Relaxed point defects in SnO2 (I41/amd)

Each is one defect in a periodic cell, named by the atoms that it adds and removes. Nearby atoms may have rearranged, and its site needn't be the most stable one. Unless it was free, the lattice is the bulk crystal's, which may come from another functional.

O in place of one Sn atom (O37Sn17, charge -3, atomic moments summing to 0.8 μB), loosely relaxed in r2SCAN:
54
Lattice="-5.9985 -5.9985 -5.1031 -5.9985 5.9985 -5.103 5.9985 -5.9985 -5.1031" pbc="T T T"
Sn -5.993 -4.103 -12.656
O -8 -3.942 -12.252
O -3.988 -3.989 -12.245
O -2.001 -8.007 -10.693
O -1.989 -4.036 -10.672
O -5.992 -3.875 -10.582
Sn -3.985 -4.052 -10.16
Sn 0.008 -3.918 -10.145
O -3.86 -6.027 -9.724
O 0.008 -5.966 -9.748
O -7.999 -2.033 -9.733
O -3.981 -2.033 -9.729
O 0.007 -2.004 -9.694
O 0.134 -10.775 -9.589
O 0.005 -8.164 -8.275
O -3.958 -4.016 -8.097
O -8.017 -0.015 -8.137
O -3.967 -0.017 -8.129
O 0.015 -4.036 -8.05
Sn 0.01 -6.036 -7.669
Sn -8.029 -2.018 -7.674
Sn -3.972 -2.023 -7.667
Sn -0.005 -1.93 -7.718
Sn -3.995 1.977 -7.651
Sn -4.084 -6.04 -7.565
Sn -7.99 1.975 -7.648
O -1.952 -6.107 -7.265
O 1.969 -6.119 -7.256
O -6 -1.887 -7.262
O -0.076 -0.022 -7.314
O -2.01 -2.08 -7.159
O 2.002 -2.026 -7.167
O -5.993 1.967 -7.164
O 0.009 -6.066 -5.562
O -3.931 -6.006 -5.601
O 3.953 -5.99 -5.59
O 0 -2.154 -5.554
O -4.009 -2.034 -5.581
O -3.998 1.959 -5.573
O -6.077 -3.982 -5.538
Sn -2.018 -6.024 -5.153
Sn -6.003 -1.896 -5.192
Sn 2.039 -6.025 -5.147
Sn -1.968 -2.002 -5.089
Sn 1.966 -1.999 -5.093
Sn -2.001 1.946 -5.063
O -1.976 -4.02 -4.629
O 1.987 -4.018 -4.631
O -2.134 -0.029 -4.622
O -2.048 -2.048 -3.017
O 2.044 -2.046 -3.023
O -2.057 1.986 -2.997
O 0.003 -0.063 -2.803
Sn -1.906 -0.038 -2.456

Sn in place of one O atom (O35Sn19, charge +4), loosely relaxed in r2SCAN:
54
Lattice="-5.9985 -5.9985 -5.1031 -5.9985 5.9985 -5.103 5.9985 -5.9985 -5.1031" pbc="T T T"
Sn -6.139 -3.755 -12.701
Sn -4.349 -6 -12.576
O -4.013 -3.9 -12.365
O -1.993 -8.09 -10.713
O -6.011 -3.944 -10.692
O -1.996 -3.91 -10.718
O -4.021 -6.001 -10.521
Sn -3.983 -3.936 -10.212
Sn -7.983 -0.005 -10.202
Sn -4.032 -0.001 -10.195
O 0.033 -5.993 -9.777
O -7.951 -1.981 -9.696
O -4.007 -1.999 -9.718
O -0.073 -10.09 -9.589
O -0.068 -1.909 -9.593
O -3.997 -7.886 -8.207
O -0.078 -7.913 -8.192
O -3.998 -4.115 -8.205
O -0.102 -4.078 -8.192
O -4.036 -0.002 -8.121
O -8.343 -0.001 -8.007
Sn -0.013 -5.994 -7.653
Sn -7.922 -2.124 -7.662
Sn -4.02 -2.002 -7.674
Sn -4.018 1.997 -7.671
Sn -7.919 2.117 -7.664
Sn -0.145 -2.235 -7.6
Sn -4.01 -6.002 -7.514
O 1.989 -2.109 -7.261
O -2.024 -6.001 -7.158
O 1.961 -5.98 -7.173
O -5.987 -1.969 -7.21
O -2.054 -1.923 -7.177
O -2.05 1.929 -7.176
O -5.985 1.99 -7.21
O -0.018 -6.007 -5.57
O 3.955 -6.012 -5.59
O -4.032 -2.172 -5.597
O -0.016 -2.065 -5.588
O -4.028 2.159 -5.595
O -4.032 -6.003 -5.467
Sn 2.014 -2.068 -5.111
Sn -6.001 -1.972 -5.141
Sn -2.053 -1.992 -5.099
Sn -6.002 1.987 -5.142
Sn -2.049 1.985 -5.097
O -2.071 -0.004 -4.66
O -1.949 -4.026 -4.595
O 1.999 -4.004 -4.612
O -2.025 -1.959 -3.047
O -2 1.953 -3.046
Sn -2.058 -0.002 -2.565
O -0.019 0 -2.097
Sn -0.082 0.001 -0.072

Sn in place of one O atom (O35Sn19, charge +6), loosely relaxed in r2SCAN:
54
Lattice="-5.9985 -5.9985 -5.1031 -5.9985 5.9985 -5.103 5.9985 -5.9985 -5.1031" pbc="T T T"
Sn -5.9 -3.67 -12.499
O -3.984 -7.94 -12.234
O -3.987 -4.05 -12.233
O -1.933 -8.182 -10.723
O -1.936 -3.829 -10.72
O -6.001 -3.929 -10.54
Sn -3.9 -8.006 -10.184
Sn -3.903 -3.992 -10.182
O -3.867 -6 -9.805
O 0.095 -5.997 -9.789
O -8.006 -2.009 -9.776
O -3.949 -1.963 -9.714
O -0.271 -10.663 -9.086
O -0.275 -1.346 -9.089
Sn -1.779 -0.003 -8.405
O -0.045 -7.97 -8.303
O -0.038 -4.028 -8.3
O -8.074 0.001 -8.157
O -3.874 -7.982 -8.139
O -3.903 -4.017 -8.139
O -3.801 0.001 -8.119
Sn -3.877 -5.999 -7.767
Sn -0.007 -6 -7.718
Sn -4.076 -2.099 -7.669
Sn -8.012 -1.988 -7.712
Sn -8.013 1.988 -7.71
Sn -4.076 2.098 -7.669
Sn 0.102 -2.328 -7.394
O -6.011 -1.854 -7.273
O -6.012 1.879 -7.27
O -1.942 -5.979 -7.224
O 1.977 -5.988 -7.22
O -1.956 -1.683 -7.174
O -1.954 1.679 -7.175
O -3.922 -6.006 -5.701
O -0.036 -6.028 -5.643
O -4.042 -2.237 -5.617
O -4.041 2.228 -5.617
Sn -5.826 -6.004 -5.388
O 3.989 -5.999 -5.436
O -0.002 -2.069 -5.436
Sn 1.87 -5.999 -5.198
Sn -6.007 -1.885 -5.234
Sn -6.008 1.89 -5.23
Sn -1.977 -5.998 -5.116
Sn -2.054 -1.994 -5.018
Sn -2.054 1.992 -5.018
O -1.996 -3.991 -4.672
O 2.032 -4.036 -4.613
O -2.135 -0.001 -4.649
O -2.054 -1.995 -2.975
O -2.038 1.996 -2.975
Sn -2.045 0.001 -2.572
O 0.001 -0.008 -2.239

Sn in place of one O atom (O35Sn19, charge -2), loosely relaxed in r2SCAN:
54
Lattice="-5.9985 -5.9985 -5.1031 -5.9985 5.9985 -5.103 5.9985 -5.9985 -5.1031" pbc="T T T"
Sn -5.91 -3.856 -12.748
O -3.939 -8.03 -12.234
O -3.935 -3.954 -12.23
O -8.119 -3.379 -12.184
O -1.981 -8.012 -10.635
O -1.978 -3.991 -10.636
O -5.974 -3.706 -10.576
Sn -3.994 -3.98 -10.178
Sn -7.979 -3.934 -10.226
Sn -8.041 0 -10.199
O 0.233 -9.91 -9.857
O 0.235 -2.093 -9.863
O -4.014 -5.999 -9.774
O -0.156 -6.001 -9.758
O -8.099 -1.959 -9.673
O -3.861 -1.98 -9.714
O 0.115 -7.936 -8.153
O 0.112 -4.062 -8.155
O -4.4 -0.001 -8.174
O -4.161 -4.017 -8.143
O -7.975 0.001 -8.074
Sn -1.434 -0.003 -7.849
Sn -4.047 -6 -7.672
Sn -0.052 -5.999 -7.666
Sn 0.086 -2.139 -7.657
Sn -7.977 -2.001 -7.619
Sn -3.997 -2.001 -7.642
Sn -7.974 2.002 -7.62
Sn -3.992 1.998 -7.642
O -2.034 -5.998 -7.213
O 1.935 -5.997 -7.235
O -5.997 -2.065 -7.195
O -5.994 2.064 -7.196
O -2.119 -2.608 -7.09
O 3.917 -6.006 -5.738
O -4.003 -6.002 -5.613
O -0.045 -6.001 -5.583
O -3.976 -1.718 -5.574
O -3.975 1.708 -5.573
O 0.024 -2.294 -5.484
Sn 1.965 -6 -5.133
Sn -1.979 -2.064 -5.128
Sn -5.96 -1.967 -5.128
Sn 2.001 -2.021 -5.077
Sn -5.958 1.961 -5.131
O -1.801 0 -4.693
O -2.1 -4.039 -4.574
O 2.14 -4.021 -4.611
O -2.04 -2.008 -3.061
O -2.048 2.008 -3.056
O 1.83 -1.984 -3.043
Sn -2.033 -0.001 -2.638
O -0.035 0.005 -2.105
Sn -0.041 -0.001 -0.036

Sn in place of one O atom (O35Sn19, charge +5, atomic moments summing to 0.7 μB), loosely relaxed in r2SCAN:
54
Lattice="-5.9985 -5.9985 -5.1031 -5.9985 5.9985 -5.103 5.9985 -5.9985 -5.1031" pbc="T T T"
Sn -6.166 -3.723 -12.673
Sn -4.182 -6.001 -12.549
O -4.04 -3.956 -12.414
O -2.003 -8.117 -10.745
O -6.007 -3.974 -10.688
O -2.005 -3.887 -10.747
O -3.985 -6.001 -10.518
Sn -3.981 -3.934 -10.196
Sn -4.044 0 -10.199
O 0.012 -5.998 -9.791
O -7.939 -1.984 -9.707
O -4.014 -2 -9.722
O -0.068 -10.147 -9.527
O -0.06 -1.854 -9.525
O -3.982 -7.881 -8.195
O -0.096 -7.909 -8.211
O -3.984 -4.117 -8.196
O -0.118 -4.089 -8.21
O -4.058 0 -8.126
O -8.24 -0.001 -8.006
Sn -0.021 -5.998 -7.66
Sn -7.882 -2.14 -7.685
Sn -4.015 -1.999 -7.676
Sn -4.015 1.996 -7.673
Sn -7.882 2.136 -7.687
Sn -0.169 -2.277 -7.568
Sn -4.012 -5.999 -7.486
O 1.959 -2.048 -7.31
O -2.03 -5.997 -7.157
O 1.946 -5.981 -7.18
O -5.971 -2.006 -7.206
O -2.057 -1.886 -7.164
O -2.058 1.899 -7.163
O -5.971 2.025 -7.205
O -0.019 -6.01 -5.582
O 3.937 -6.012 -5.603
O -4.039 -2.188 -5.596
O -0.009 -2.034 -5.582
O -4.039 2.174 -5.592
O -4.038 -6.001 -5.424
Sn -1.972 -6.001 -5.11
Sn 2.018 -2.068 -5.091
Sn -6.003 -1.977 -5.148
Sn -2.074 -1.982 -5.092
Sn -6.005 1.981 -5.147
Sn -2.071 1.978 -5.091
O -2.08 -0.002 -4.657
O -1.934 -4.019 -4.606
O 1.986 -4.001 -4.617
O -2.068 -1.954 -3.045
O -2.049 1.95 -3.045
Sn -2.079 -0.002 -2.568
O -0.025 -0.001 -2.117
Sn -0.106 -0.002 -0.107

Sn in place of one O atom (O35Sn19, charge -1, atomic moments summing to 0.7 μB), loosely relaxed in r2SCAN:
54
Lattice="-5.9985 -5.9985 -5.1031 -5.9985 5.9985 -5.103 5.9985 -5.9985 -5.1031" pbc="T T T"
Sn -5.941 -3.807 -12.785
O -3.956 -8.016 -12.257
O -3.973 -3.991 -12.263
O -8.113 -3.402 -12.211
O -1.997 -8.032 -10.657
O -2.002 -3.963 -10.666
O -5.997 -3.77 -10.623
Sn -4.016 -3.993 -10.207
Sn -7.995 -3.944 -10.214
Sn -8.034 -0.002 -10.201
Sn -0.015 -0.001 -10.204
O 0.17 -9.894 -9.852
O 0.185 -2.105 -9.874
O -3.996 -6.001 -9.772
O -0.175 -5.998 -9.753
O -8.084 -1.97 -9.691
O -3.951 -1.99 -9.708
O 0.139 -7.907 -8.166
O 0.13 -4.084 -8.175
O -4.189 -4.037 -8.158
O -8.011 0 -8.095
O -3.953 -0.003 -8.114
Sn -4.044 -6 -7.665
Sn 0.089 -2.184 -7.696
Sn -1.381 -0.004 -7.701
Sn -0.032 -5.994 -7.646
Sn -4.017 -2.071 -7.637
Sn -7.991 -1.998 -7.636
Sn -8 1.998 -7.643
Sn -4.01 2.068 -7.635
O -2.022 -5.998 -7.206
O 1.964 -5.991 -7.206
O -6 -1.938 -7.222
O -6.001 1.935 -7.229
O -2.114 -2.558 -7.125
O 3.941 -6.015 -5.656
O -3.995 -6 -5.609
O -0.027 -5.996 -5.554
O -3.988 -1.772 -5.576
O -3.988 1.759 -5.578
O 0.008 -2.246 -5.525
Sn -5.985 1.941 -5.156
Sn 1.982 -6.001 -5.123
Sn -1.99 -2.055 -5.118
Sn 1.984 -2.011 -5.099
Sn -5.981 -1.942 -5.146
O -1.848 -0.001 -4.652
O -2.091 -4.03 -4.596
O 2.068 -4.014 -4.6
O 1.795 -1.965 -3.053
O -2.023 -2.011 -3.041
O -2.023 2.009 -3.036
Sn -2.011 -0.002 -2.589
O -0.031 0.009 -2.068

One O vacancy (O79Sn40, charge +2), relaxed in r2SCAN:
119
Lattice="3.999 11.9969 0 11.9969 -3.999 0 7.998 3.999 -10.2061" pbc="T T T"
Sn 16.007 3.997 -10.199
Sn 15.996 7.998 -10.191
Sn 15.985 11.999 -10.198
O 16.022 2.005 -9.735
O 11.974 5.962 -9.74
O 16.026 5.991 -9.738
O 20.027 6.042 -9.746
O 11.964 9.954 -9.745
O 15.969 10.006 -9.737
O 20.021 10.034 -9.74
O 15.973 13.991 -9.735
O 19.999 1.804 -9.492
O 11.994 14.189 -9.492
O 20 4.08 -8.17
O 11.986 11.915 -8.169
O 16.015 0.024 -8.139
O 11.974 3.975 -8.14
O 16.058 3.992 -8.115
O 11.926 7.937 -8.126
O 15.995 7.998 -8.123
O 20.066 8.059 -8.126
O 15.93 12.005 -8.114
Sn 11.993 1.997 -7.655
Sn 16 2.003 -7.655
Sn 11.989 5.948 -7.66
Sn 16.004 5.999 -7.664
Sn 20.005 6.086 -7.66
Sn 11.984 9.91 -7.659
Sn 15.987 9.997 -7.664
Sn 20.003 10.048 -7.66
Sn 7.998 6.229 -7.518
Sn 11.997 13.765 -7.516
O 18.04 1.89 -7.153
O 13.996 1.999 -7.191
O 9.953 2.11 -7.153
O 9.95 5.87 -7.154
O 13.995 5.971 -7.209
O 18.012 6.019 -7.206
O 9.996 9.995 -7.185
O 13.978 9.977 -7.207
O 17.997 10.023 -7.209
O 10.045 14.129 -7.154
O 11.99 2.004 -5.585
O 16.002 1.997 -5.585
O 11.991 5.975 -5.594
O 16.003 5.994 -5.593
O 8.004 9.984 -5.587
O 11.989 10.012 -5.587
O 15.988 10.002 -5.593
O 20 10.021 -5.594
O 7.996 1.944 -5.491
O 7.999 6.053 -5.492
Sn 13.996 1.999 -5.112
Sn 14.003 5.991 -5.134
Sn 18 5.993 -5.127
Sn 9.996 9.998 -5.095
Sn 13.991 10.003 -5.127
Sn 17.988 10.004 -5.134
Sn 5.969 2.013 -5.049
Sn 10.023 2.013 -5.049
Sn 5.972 5.985 -5.049
Sn 10.027 5.986 -5.049
O 13.969 7.995 -4.683
O 18.024 8.001 -4.682
O 10.006 0.007 -4.641
O 13.996 0.006 -4.647
O 6.023 4.001 -4.59
O 9.973 3.997 -4.59
O 13.998 3.993 -4.647
O 5.992 7.991 -4.64
O 10.006 7.992 -4.628
O 9.989 12.004 -4.629
O 14.01 -2.001 -3.055
O 13.982 5.999 -3.055
O 6.007 10.003 -3.05
O 13.988 9.991 -3.051
O 5.989 1.998 -2.986
O 10.03 1.992 -2.98
O 13.998 1.999 -3.02
O 5.965 6.006 -2.979
O 10.004 6 -2.986
O 9.998 9.998 -3.023
Sn 10.002 -0.02 -2.558
Sn 14.003 -0.008 -2.572
Sn 13.99 4.007 -2.572
Sn 5.996 8.017 -2.557
Sn 13.957 7.993 -2.617
Sn 6.04 12 -2.616
Sn 6.019 -0.006 -2.541
Sn 6.001 3.999 -2.511
Sn 9.995 3.999 -2.512
Sn 9.979 8.005 -2.541
O 15.996 7.997 -2.191
O 8.018 0.003 -2.066
O 12.003 -0.041 -2.085
O 3.99 3.991 -2.07
O 7.998 3.999 -2.056
O 12.006 4.006 -2.071
O 15.991 4.041 -2.085
O 7.979 7.996 -2.066
O 11.982 8.009 -2.091
O 8.014 11.985 -2.091
O 10.029 -0.07 -0.458
O 1.991 -0.009 -0.528
O 6.009 -0.016 -0.462
O 1.975 3.914 -0.47
O 14.021 4.082 -0.47
O 9.988 8.014 -0.462
O 14.005 8.006 -0.528
O 5.967 8.066 -0.457
O 5.99 3.977 -0.441
O 10.006 4.023 -0.441
Sn 15.996 7.997 -0.173
Sn 4.004 -0.023 -0.021
Sn 12.002 0.044 -0.021
Sn 3.987 3.952 -0.003
Sn 12.01 4.046 -0.003
Sn 3.993 7.954 -0.021
Sn 11.993 8.021 -0.021
